Relaxed structures: Ia-3 La2O3(110) on F-43m InSb(110)

2 cells of La2O3(110) on 6 of InSb(110), with [001] along [1-1-1]; the film is strained by −0.2% and −0.2% in the plane and +0.4% along its normal. The learned potential PET-MAD placed the film on the substrate, for up to three pairs of terminations. DFT then relaxed up to 6 Å on each side of the interface, with the rest of the substrate held and the rest of the film rigid, and the same atoms of each slab alone.

The strained slab of Ia-3 La2O3(110) alone (80 La and 120 O atoms), relaxed in r2SCAN+rVV10:
200
Lattice="9.2313 6.5275 0 -9.2313 13.055 0 0 0 32" pbc="T T F"
O 2.426 6.197 6.803
O 2.426 15.988 6.803
O -4.461 6.475 6.859
La 4.583 10.686 6.886
La -4.648 13.949 6.886
O -4.461 16.266 6.859
La 2.443 3.906 7.097
La 7.043 7.147 7.107
O -0.339 9.126 7.052
La -2.189 10.41 7.107
La 2.443 13.697 7.1
O -0.339 18.917 7.052
O 5.043 8.394 7.159
O -4.188 11.657 7.159
La 0.28 6.874 7.267
La 0.28 16.665 7.267
O 0.166 4.441 7.366
O 2.512 11.206 7.447
O 0.166 14.232 7.366
O -6.72 14.47 7.446
La 3.702 7.01 8.612
La -5.53 10.273 8.612
O -1.085 1.651 8.79
O 6.018 6.09 8.833
O -3.213 9.354 8.833
O -1.085 11.442 8.79
La 0.973 10.169 8.905
O 5.672 11.009 8.852
La -8.259 13.433 8.905
O -3.56 14.273 8.853
La -3.607 6.956 8.983
La -3.607 16.747 8.983
O 3.314 4.612 9.129
O -1.25 6.496 9.098
O 1.481 7.829 9.088
O -7.751 11.093 9.088
O 3.314 14.404 9.13
O -1.25 16.287 9.098
La -1.169 4.05 9.216
La -1.169 13.841 9.216
O 2.379 11.108 10.701
O -6.853 14.372 10.701
La 6.861 7.3 10.789
O 4.461 7.954 10.771
La -2.37 10.564 10.789
O -4.771 11.217 10.771
O 0.385 4.696 10.93
O 0.385 14.487 10.93
La 0.1 7.114 11.005
La 4.675 10.375 10.998
La -4.557 13.638 10.998
La 0.1 16.905 11.005
O -0.218 9.527 11.06
O -0.218 19.319 11.06
La 2.53 3.666 11.225
O -4.305 6.264 11.213
La 2.53 13.457 11.225
O -4.305 16.056 11.213
O 6.994 9.611 11.303
O -2.237 12.875 11.303
O -1.323 6.376 12.848
La 1.357 10.201 12.773
La -7.874 13.465 12.773
O -1.323 16.168 12.848
O 6.12 6.368 12.863
O 1.441 7.706 12.932
O -3.111 9.632 12.863
O 1.441 17.498 12.932
La -0.818 4.033 13.005
La 3.808 7.303 13.005
La -5.424 10.566 13.005
La -0.818 13.824 13.005
O 3.399 4.933 13.081
O 3.705 9.789 13.149
O -5.526 13.053 13.149
O 3.399 14.724 13.081
O 1.228 2.77 13.159
La -3.507 7.287 13.237
O 1.228 12.562 13.159
La -3.507 17.078 13.237
O 7.071 9.528 14.716
O -2.16 12.792 14.716
La -0.033 7.291 14.785
O 0.131 9.784 14.801
O -9.1 13.048 14.801
La -0.033 17.082 14.785
O 4.567 12.561 14.932
O -4.664 15.824 14.932
La 2.385 3.845 15.016
La 7.005 7.111 15.014
La -2.227 10.375 15.014
La 2.385 13.637 15.016
O 0.205 4.926 15.103
O 0.205 14.718 15.103
O 4.651 7.7 15.228
La 4.812 10.196 15.248
O -4.581 10.964 15.228
La -4.419 13.46 15.248
O -2.292 7.96 15.316
O -2.292 17.752 15.316
La -0.951 3.67 16.795
La -0.951 13.461 16.795
O 3.549 4.925 16.869
O 1.072 7.702 16.887
O -5.682 8.189 16.869
O 1.072 17.494 16.887
O 1.377 2.76 16.953
La -3.638 6.931 17.026
La 0.969 10.184 17.026
O 1.378 12.551 16.953
La -8.263 13.448 17.026
La -3.638 16.723 17.026
O 3.339 9.781 17.101
O -5.893 13.045 17.101
O -3.131 4.587 17.18
O 7.888 7.849 17.17
O -1.344 11.113 17.17
O -3.131 14.378 17.18
La 3.422 7.286 17.259
La -5.81 10.55 17.259
O -2.219 7.857 18.737
O -2.218 17.649 18.737
La 2.259 4.016 18.805
O -0.152 4.693 18.823
La 2.259 13.807 18.805
O -0.152 14.484 18.823
La 0.081 7.112 19.038
O 4.986 7.963 18.953
La 4.697 10.378 19.038
O -4.245 11.226 18.953
La -4.535 13.642 19.038
La 0.081 16.903 19.038
O 4.406 12.793 19.123
O -4.825 16.057 19.123
O 0.313 9.528 19.25
O -8.918 12.791 19.25
O 2.381 6.364 19.338
La 7.133 6.941 19.269
La -2.099 10.204 19.269
O 2.381 16.156 19.338
La -3.236 6.951 20.812
La -3.236 16.742 20.812
O 1.497 3.078 20.886
O 3.272 9.629 20.868
O 6.066 10.966 20.949
O -5.959 12.893 20.868
O 1.497 12.869 20.886
O -3.166 14.229 20.949
La -0.818 4.039 21.022
La 3.804 7.273 21.024
La -5.427 10.536 21.024
La -0.818 13.831 21.022
O 8.03 8.205 21.086
O -1.201 11.469 21.086
O 5.855 6.046 21.19
O -0.881 6.551 21.201
O -3.376 9.309 21.19
La 1.089 10.554 21.224
La -8.142 13.817 21.224
O -0.881 16.343 21.201
O 2.495 6.218 22.772
O -4.498 6.483 22.784
La 4.577 10.51 22.8
La -4.654 13.774 22.8
O 2.495 16.009 22.772
O -4.498 16.275 22.784
O -0.03 9.357 23.021
O -0.03 19.148 23.021
La 2.374 3.822 23.059
La 6.973 7.171 23.116
O 4.776 8.168 23.111
La -2.258 10.435 23.116
O -4.455 11.432 23.111
La 2.374 13.614 23.059
O 0.005 4.444 23.258
La 0.2 6.96 23.345
O 0.005 14.235 23.258
La 0.2 16.751 23.345
O 2.312 11.183 23.418
O -6.919 14.447 23.418
O 5.887 5.879 24.651
La 3.65 6.799 24.74
O -3.345 9.143 24.651
La -5.581 10.063 24.74
O 5.824 10.916 24.743
O -3.407 14.18 24.743
O -0.885 1.78 24.856
La -3.664 6.917 24.906
La 0.972 10.187 24.937
O -0.885 11.572 24.856
La -8.259 13.45 24.937
La -3.664 16.708 24.906
O -1.322 6.412 24.964
O -1.322 16.203 24.964
La -1.255 4.077 25.149
O 3.303 4.511 25.09
O 1.687 8.066 25.054
O -7.544 11.329 25.054
La -1.255 13.869 25.149
O 3.304 14.302 25.09

The interface (60 In, 80 La, 120 O and 60 Sb atoms), relaxed in r2SCAN+rVV10:
320
Lattice="9.2313 6.5275 0 -9.2313 13.055 0 0 0 56" pbc="T T F"
Sb 0 5.098 6.931
Sb 4.616 5.098 6.931
Sb -4.616 11.625 6.931
Sb 0 11.625 6.931
Sb 4.616 11.625 6.931
Sb 0 18.153 6.931
In -2.311 3.734 7.749
In 2.305 3.734 7.749
In -6.926 10.262 7.749
In -2.311 10.262 7.749
In 2.305 10.262 7.749
In -2.311 16.789 7.749
In 0.006 6.472 9.432
In 4.622 6.472 9.432
In -4.609 13 9.432
In 0.006 13 9.432
In 4.622 13 9.432
In 0.006 19.527 9.432
Sb -2.302 8.11 9.527
Sb 2.314 8.11 9.527
Sb 6.93 8.11 9.527
Sb -6.917 14.638 9.527
Sb -2.302 14.638 9.527
Sb 2.314 14.638 9.527
In -2.308 3.264 11.801
In 2.308 3.264 11.801
Sb 0 4.896 11.801
Sb 4.616 4.896 11.801
In -6.923 9.791 11.801
In -2.308 9.791 11.801
In 2.308 9.791 11.801
Sb -4.616 11.423 11.801
Sb 0 11.423 11.801
Sb 4.616 11.423 11.801
In -2.308 16.319 11.801
Sb 0 17.951 11.801
In 0 0 14.109
Sb 2.308 1.632 14.109
In -4.616 6.527 14.109
In 0 6.527 14.109
In 4.616 6.527 14.109
Sb -2.308 8.159 14.109
Sb 2.308 8.159 14.109
Sb 6.923 8.159 14.109
In -4.616 13.055 14.109
In 0 13.055 14.109
Sb -2.308 14.687 14.109
Sb 2.308 14.687 14.109
In -2.308 3.264 16.416
In 2.308 3.264 16.416
Sb 0 4.896 16.416
Sb 4.616 4.896 16.416
In -6.923 9.791 16.416
In -2.308 9.791 16.416
In 2.308 9.791 16.416
Sb -4.616 11.423 16.416
Sb 0 11.423 16.416
Sb 4.616 11.423 16.416
In -2.308 16.319 16.416
Sb 0 17.951 16.416
In 0 0 18.724
Sb 2.308 1.632 18.724
In -4.616 6.527 18.724
In 0 6.527 18.724
In 4.616 6.527 18.724
Sb -2.308 8.159 18.724
Sb 2.308 8.159 18.724
Sb 6.923 8.159 18.724
In -4.616 13.055 18.724
In 0 13.055 18.724
Sb -2.308 14.687 18.724
Sb 2.308 14.687 18.724
In -2.308 3.264 21.032
In 2.308 3.264 21.032
Sb 0 4.896 21.032
Sb 4.616 4.896 21.032
In -6.923 9.791 21.032
In -2.308 9.791 21.032
In 2.308 9.791 21.032
Sb -4.616 11.423 21.032
Sb 0 11.423 21.032
Sb 4.616 11.423 21.032
In -2.308 16.319 21.032
Sb 0 17.951 21.032
In 0 0 23.34
Sb 2.308 1.632 23.34
In -4.616 6.527 23.34
In 0 6.527 23.34
In 4.616 6.527 23.34
Sb -2.308 8.159 23.34
Sb 2.308 8.159 23.34
Sb 6.923 8.159 23.34
In -4.616 13.055 23.34
In 0 13.055 23.34
Sb -2.308 14.687 23.34
Sb 2.308 14.687 23.34
In -2.268 3.3 25.593
Sb 4.579 4.822 25.641
Sb -4.632 11.326 25.585
Sb 4.576 11.348 25.585
Sb -0.031 11.392 25.608
In 2.133 16.412 25.602
In 2.208 3.221 25.669
Sb -0.002 4.958 25.715
In -2.286 9.694 25.697
In 2.253 9.732 25.67
In -2.249 16.33 25.686
Sb -0.086 18.143 25.857
In -4.629 13.52 27.284
In -0.011 13.59 27.313
In -4.66 6.975 27.354
In 4.527 7.03 27.375
Sb 2.208 1.744 28.093
In 0.076 6.558 28.074
Sb -2.319 8.277 28.097
Sb 2.222 8.398 28.11
Sb 6.796 8.546 28.056
Sb 2.315 15.001 28.052
Sb -2.346 14.886 28.191
In 8.989 6.746 28.373
O 0.297 5.734 29.988
O 8.629 6.206 30.376
La 3.706 10.01 30.794
La 1.549 3.825 30.924
La -5.466 13.261 30.853
La 6.083 7.2 31.041
O -0.829 9.511 30.952
La -3.081 10.418 30.968
O -5.413 10.923 31.027
O 3.83 7.562 31.076
O 3.402 12.279 31.146
La 1.497 13.607 31.074
O 0.727 15.725 31.06
La -1.225 16.931 31.134
La -1.27 7.25 31.234
O -3.323 12.892 31.212
O 5.903 4.974 31.325
O 3.333 2.455 31.406
O -3.376 8.216 31.448
O 5.765 9.637 31.407
O 0.177 2.875 32.441
La -6.982 10.349 32.592
O 0.155 12.611 32.618
La 2.343 7.186 32.746
O 2.454 9.629 32.721
O -6.792 12.839 32.709
La 0.156 0.455 32.813
O 2.408 4.809 32.846
O -2.36 15.689 32.84
La 4.724 3.698 32.867
O -2.315 5.869 32.883
La -4.522 6.873 32.882
La 0.062 10.211 32.937
O 2.518 14.479 32.978
O 7.063 7.535 33.147
O -0.092 17.697 33.093
La -2.072 3.536 33.171
O 0.044 7.727 33.159
O -2.262 10.85 33.182
La -2.099 13.326 33.158
La 1.397 3.514 34.681
La 1.374 13.296 34.749
O 5.862 4.774 34.806
O 3.398 7.524 34.774
O -3.357 8.019 34.814
O -5.893 10.787 34.772
O 3.652 2.632 34.876
O 3.68 12.384 34.912
La -5.949 13.284 34.922
La -1.328 16.6 34.914
O 0.94 1.18 34.993
La -1.333 6.779 34.951
O 5.667 9.62 35.03
La 3.307 10.056 34.953
O -3.602 12.912 35.017
O -0.768 4.429 35.113
La -3.531 10.392 35.146
O 0.996 10.976 35.108
O -0.799 14.26 35.096
La 5.766 7.131 35.167
O 0.098 7.708 36.643
O 0.098 17.5 36.643
La 4.576 3.869 36.713
O 2.17 4.546 36.729
La -4.656 7.133 36.713
O 2.17 14.337 36.729
La -2.214 3.704 36.944
La 2.398 6.966 36.941
O 7.305 7.816 36.86
La -6.833 10.229 36.941
O -1.927 11.08 36.86
La -2.214 13.496 36.944
O -2.506 6.121 37.03
O -2.506 15.912 37.03
La 0.221 0.27 37.175
O 4.697 6.223 37.243
O 2.628 9.381 37.155
O -4.534 9.486 37.243
La 0.221 10.061 37.175
O -6.604 12.645 37.155
La -0.936 6.792 38.722
La -0.936 16.583 38.722
O 3.819 2.965 38.814
O 5.611 9.495 38.796
O -3.62 12.758 38.796
O 3.819 12.756 38.814
O -0.854 4.293 38.88
O -0.854 14.084 38.88
O 1.103 1.52 39.028
La 1.513 3.889 38.954
La 6.116 7.148 38.953
La -3.115 10.412 38.953
O 1.104 11.312 39.028
La 1.513 13.681 38.954
O 8.157 5.888 39.107
O 1.409 6.379 39.097
O -1.074 9.152 39.107
O 1.409 16.17 39.097
La 3.428 10.402 39.186
La -5.803 13.666 39.186
La -2.333 3.881 40.732
O 4.77 6.119 40.664
O -4.462 9.382 40.664
La -2.332 13.672 40.732
O -2.167 6.379 40.75
O -2.167 16.17 40.75
O 2.269 9.152 40.881
O -6.963 12.416 40.881
La 0.088 0.439 40.965
La 4.706 3.702 40.965
La -4.525 6.965 40.965
La 0.088 10.23 40.965
O 7.139 8.046 41.05
O -2.092 11.31 41.05
O 2.351 4.289 41.177
La 2.517 6.788 41.197
La -6.714 10.052 41.197
O 2.351 14.08 41.177
O 4.644 11.075 41.265
O -4.587 14.339 41.265
La 5.983 6.792 42.743
La -3.248 10.056 42.743
O 1.252 1.517 42.818
O -1.222 4.288 42.833
O 1.252 11.308 42.818
O -1.222 14.079 42.833
O 8.308 5.881 42.902
O -0.924 9.145 42.902
La -1.332 6.78 42.975
La 3.293 10.05 42.975
La -5.939 13.314 42.975
La -1.332 16.571 42.975
O 5.589 4.441 43.119
O 1.038 6.375 43.051
O -3.642 7.705 43.119
O 3.801 7.701 43.13
O -5.43 10.965 43.13
O 1.038 16.166 43.051
La 1.121 3.879 43.207
La 1.121 13.67 43.207
La -0.05 0.616 44.747
O 6.783 7.815 44.747
La -0.05 10.407 44.747
O 4.704 10.995 44.668
O -2.449 11.079 44.747
O -4.528 14.259 44.668
O 2.692 4.546 44.914
O 2.692 14.337 44.914
La -2.209 3.699 44.96
La 2.378 6.964 44.96
O 2.086 9.377 45.036
La -6.854 10.227 44.96
O -7.146 12.641 45.036
La -2.209 13.49 44.96
La 4.834 3.519 45.17
O -1.994 6.116 45.2
La -4.397 6.782 45.17
O -1.994 15.908 45.2
O 0.093 2.971 45.266
O 0.093 12.762 45.266
La 3.635 10.034 46.746
La -5.596 13.298 46.746
O 8.389 6.186 46.821
O -0.842 9.45 46.821
O 0.999 6.247 46.865
O 3.723 7.577 46.865
O -5.508 10.841 46.865
O 0.999 16.038 46.865
La 6.07 7.109 46.961
La -3.162 10.372 46.961
La 1.48 3.902 47.058
O 5.676 4.715 47.145
O -3.555 7.978 47.145
O 6.031 9.599 47.098
O -3.2 12.862 47.098
La 1.48 13.693 47.058
O 3.564 2.638 47.182
O 3.564 12.429 47.182
La -1.226 7.042 47.35
La -1.226 16.833 47.35
O -0.029 2.882 48.528
O -0.029 12.674 48.528
O 2.321 9.654 48.595
O -6.91 12.918 48.595
La 2.199 7.204 48.683
La -7.032 10.468 48.683
La 0.03 0.375 48.847
La 0.03 10.166 48.847
La 4.648 3.668 48.871
O 2.81 4.942 48.932
O -2.581 5.688 48.853
La -4.583 6.932 48.871
O 2.81 14.733 48.932
O -2.582 15.48 48.853
La -2.126 3.387 49.078
O 6.932 7.597 49.064
O 0.05 7.865 49.132
O -2.299 10.861 49.064
La -2.126 13.178 49.078
O 0.05 17.656 49.132

The strained slab of Ia-3 La2O3(110) alone (80 La and 120 O atoms), relaxed in r2SCAN+rVV10:
200
Lattice="9.2313 6.5275 0 -9.2313 13.055 0 0 0 32" pbc="T T F"
La 3.713 10.012 6.84
La -5.517 13.276 6.839
O 0.768 6.032 6.936
O 8.369 6.308 6.873
O -0.862 9.571 6.873
O 0.768 15.823 6.935
La 6.125 7.186 7.04
O 3.796 7.686 7.008
La -3.106 10.45 7.04
O -5.435 10.949 7.007
O 3.341 2.518 7.148
La 1.486 3.904 7.064
O 3.341 12.309 7.148
La 1.486 13.695 7.064
La -1.209 7.283 7.238
O 5.856 9.695 7.219
O -3.375 12.958 7.219
La -1.209 17.075 7.239
O 5.817 4.966 7.336
O -3.414 8.229 7.336
O 0.135 2.899 8.583
La 2.242 7.135 8.621
La -6.989 10.399 8.62
O 0.135 12.69 8.583
O 2.443 9.646 8.711
O -6.788 12.91 8.711
La 0.071 0.475 8.909
La 4.702 3.658 8.866
O -2.345 5.916 8.872
La -4.53 6.922 8.866
La 0.071 10.266 8.909
O -2.345 15.708 8.872
O 2.483 4.738 8.958
O 2.483 14.53 8.958
La -2.121 3.573 9.185
O 6.949 7.603 9.183
O -0.047 7.871 9.201
O -2.283 10.867 9.183
La -2.121 13.364 9.185
O -0.047 17.663 9.201
La 1.362 3.524 10.751
O 5.827 4.779 10.811
O 3.326 7.531 10.783
O -3.404 8.042 10.811
O -5.905 10.795 10.783
La 1.362 13.316 10.751
O 3.647 2.615 10.898
O 3.647 12.406 10.898
La -1.365 6.809 10.961
O 5.614 9.656 11.033
La 3.256 10.039 10.96
O -3.617 12.92 11.033
La -5.976 13.302 10.959
La -1.364 16.601 10.961
O 0.946 1.21 11.1
O -0.824 4.459 11.121
O 0.946 11.001 11.1
O -0.824 14.25 11.121
La 5.681 7.144 11.179
La -3.55 10.408 11.179
La 4.543 3.878 12.731
O 2.138 4.554 12.747
La -4.688 7.142 12.731
O 0.066 7.717 12.661
O 2.138 14.345 12.747
O 0.066 17.508 12.661
O 7.272 7.825 12.878
O -1.959 11.088 12.878
La -2.246 3.713 12.962
O -2.538 6.129 13.048
La 2.366 6.974 12.959
La -6.865 10.238 12.959
La -2.246 13.504 12.962
O -2.538 15.92 13.048
La 0.189 0.278 13.194
O 2.595 9.389 13.173
La 0.189 10.069 13.194
O -6.636 12.653 13.173
O 4.665 6.231 13.261
O -4.567 9.495 13.261
La -0.968 6.8 14.741
La -0.968 16.591 14.741
O 3.787 2.973 14.832
O 5.579 9.503 14.815
O -3.652 12.767 14.815
O 3.787 12.764 14.832
O -0.887 4.301 14.898
O -0.887 14.092 14.898
O 1.071 1.529 15.046
La 1.481 3.897 14.972
La 6.083 7.157 14.971
La -3.148 10.42 14.971
O 1.071 11.32 15.046
La 1.481 13.689 14.972
O 8.125 5.896 15.125
O 1.377 6.387 15.115
O -1.106 9.16 15.125
O 1.377 16.178 15.115
La 3.395 10.41 15.204
La -5.836 13.674 15.204
O 4.737 6.127 16.683
O -4.494 9.391 16.683
La -2.365 3.889 16.75
O -2.199 6.387 16.768
La -2.365 13.68 16.75
O -2.199 16.178 16.768
O 2.236 9.161 16.899
O -6.995 12.424 16.899
La 0.055 0.448 16.983
La 4.674 3.71 16.983
La -4.558 6.974 16.983
La 0.055 10.239 16.983
O 7.107 8.054 17.068
O -2.125 11.318 17.068
O 2.319 4.297 17.195
La 2.485 6.796 17.215
La -6.747 10.06 17.215
O 2.319 14.088 17.195
O 4.612 11.084 17.283
O -4.62 14.347 17.283
O 1.22 1.525 18.836
La 5.951 6.801 18.761
La -3.28 10.064 18.761
O 1.22 11.316 18.836
O -1.254 4.296 18.851
O 8.275 5.89 18.92
O -0.956 9.153 18.92
O -1.254 14.087 18.851
La -1.364 6.788 18.993
La 3.26 10.059 18.993
La -5.971 13.323 18.993
La -1.364 16.579 18.993
O 5.557 4.449 19.137
O 1.006 6.383 19.07
O -3.674 7.713 19.137
O 3.769 7.709 19.148
O -5.462 10.973 19.148
O 1.006 16.174 19.07
La 1.089 3.887 19.225
La 1.089 13.679 19.225
O 4.671 11.003 20.686
O -4.56 14.267 20.686
La -0.082 0.624 20.765
O 6.75 7.823 20.765
La -0.082 10.415 20.765
O -2.481 11.087 20.765
O 2.66 4.554 20.932
O 2.66 14.346 20.932
La -2.241 3.707 20.978
La 2.345 6.972 20.978
La -6.886 10.236 20.978
La -2.241 13.499 20.978
O 2.053 9.385 21.055
O -7.178 12.649 21.055
La 4.802 3.527 21.188
O -2.026 6.125 21.218
La -4.43 6.791 21.188
O -2.026 15.916 21.218
O 0.061 2.979 21.284
O 0.061 12.771 21.284
O 8.357 6.194 22.839
O -0.874 9.458 22.839
La 3.603 10.042 22.764
La -5.628 13.306 22.764
O 0.967 6.255 22.883
O 3.691 7.586 22.883
O -5.54 10.849 22.883
O 0.966 16.046 22.883
La 6.037 7.117 22.979
La -3.194 10.381 22.979
La 1.448 3.91 23.076
O 5.999 9.607 23.116
O -3.233 12.871 23.116
La 1.448 13.702 23.076
O 3.532 2.646 23.2
O 5.644 4.723 23.163
O -3.587 7.987 23.163
O 3.532 12.437 23.2
La -1.259 7.05 23.368
La -1.259 16.842 23.368
O -0.061 2.891 24.546
O -0.061 12.682 24.546
O 2.289 9.662 24.613
O -6.942 12.926 24.613
La 2.167 7.213 24.701
La -7.065 10.476 24.701
La -0.002 0.383 24.865
La 4.616 3.677 24.889
O -2.614 5.697 24.871
La -4.615 6.94 24.889
La -0.002 10.174 24.865
O -2.614 15.488 24.871
O 2.778 4.95 24.95
O 2.778 14.742 24.95
La -2.158 3.395 25.096
O 6.9 7.605 25.082
O 0.018 7.873 25.15
O -2.331 10.869 25.082
La -2.158 13.186 25.096
O 0.018 17.665 25.15
